Relaxed structures: amorphous Ta94Pb6 oxide

A learned potential made each cell by melting and quenching, and DFT then relaxed it at 0 K.

A cell of the glass, with its volume free (O71PbTa28), relaxed in r2SCAN+rVV10:
100
Lattice="11.3183 0 0 0 11.3183 0 0 0 11.3183" pbc="T T T"
Ta 9.694 4.152 0.041
Ta 8.898 0.097 0.159
Ta 1.899 1.149 0.202
O 5.105 10.922 0.278
Ta 4.844 6.337 0.456
O 7.68 10.045 0.47
O 3.318 5.256 0.689
O 1.784 8.162 0.654
Ta 5.392 1.454 0.754
O 10.289 10.192 0.77
Ta 1.668 4.215 0.867
O 1.468 10.837 0.916
O 3.534 1.536 1.127
O 5.68 7.931 1.221
O 1.012 2.455 1.317
Ta 0.399 9.192 1.494
O 10.733 7.492 1.569
Ta 6.033 9.853 1.581
O 9.073 1.168 1.805
O 9.881 4.579 1.842
O 5.917 2.702 2.175
O 5.706 5.577 2.155
O 6.481 0.363 2.3
O 8.096 6.651 2.536
O 1.413 4.864 2.679
Ta 9.858 6.313 2.76
O 4.523 10.036 2.838
O 7.056 9.034 3.022
Ta 7.782 1.597 3.086
Ta 6.33 7.274 3.268
O 0.643 9.389 3.292
O 3.946 3.993 3.462
O 4.439 7.559 3.492
O 7.719 3.445 3.617
Ta 5.888 4.141 3.579
O 10.328 7.664 4.135
Ta 2.29 4.313 4.336
O 10.191 5.186 4.387
Ta 4.326 9.246 4.544
O 8.512 0.943 4.567
O 6.533 5.76 4.59
O 1.608 2.739 4.743
O 0.268 0.265 4.838
O 2.647 9.941 4.912
O 6.23 8.109 5.141
Ta 0.717 9.893 5.225
Pb 10.623 2.166 5.327
O 5.569 3.404 5.361
O 1.127 5.506 5.49
Ta 10.654 6.552 5.605
O 5.408 10.512 5.558
O 3.435 4.991 5.944
O 0.975 7.821 5.92
O 8.704 6.807 5.982
O 3.717 7.846 5.995
O 10.282 9.594 6.184
Ta 6.919 6.888 6.463
Ta 2.46 6.669 6.55
O 7.894 10.66 7.006
Ta 4.955 3.837 7.089
O 5.702 5.624 7.143
O 1.222 10.225 7.167
Ta 6.026 10.143 7.305
O 10.4 0.897 7.427
O 2.367 1.318 7.393
O 5.278 1.983 7.593
O 10.697 6.3 7.588
O 6.445 8.368 7.659
Ta 9.587 10.471 7.663
O 4.112 10.064 7.778
O 0.333 3.163 8.203
O 3.354 3.809 8.178
Ta 2.565 10.917 8.237
O 8.009 6.406 8.389
O 2.382 6.87 8.402
O 8.254 1.877 8.535
O 6.525 3.803 8.54
Ta 2.043 2.571 8.796
O 9.473 8.839 8.751
O 6.183 11.205 8.876
Ta 10.17 2.094 9.036
Ta 6.478 1.744 9.13
Ta 9.916 7.057 9.085
O 9.413 3.981 9.242
O 9.567 0.05 9.648
Ta 7.532 4.998 9.602
O 2.017 9.662 9.654
O 2.94 0.864 9.775
O 0.597 1.357 9.883
O 0.227 7.409 9.951
Ta 2.092 7.901 10.102
O 5.995 5.771 10.445
O 5.23 2.451 10.472
O 2.358 3.188 10.639
O 9.168 6.046 10.594
O 3.9 7.477 10.59
O 7.259 1.196 11.007
O 9.874 2.271 11.013
O 0.278 4.861 11.17
O 7.786 4.068 11.293
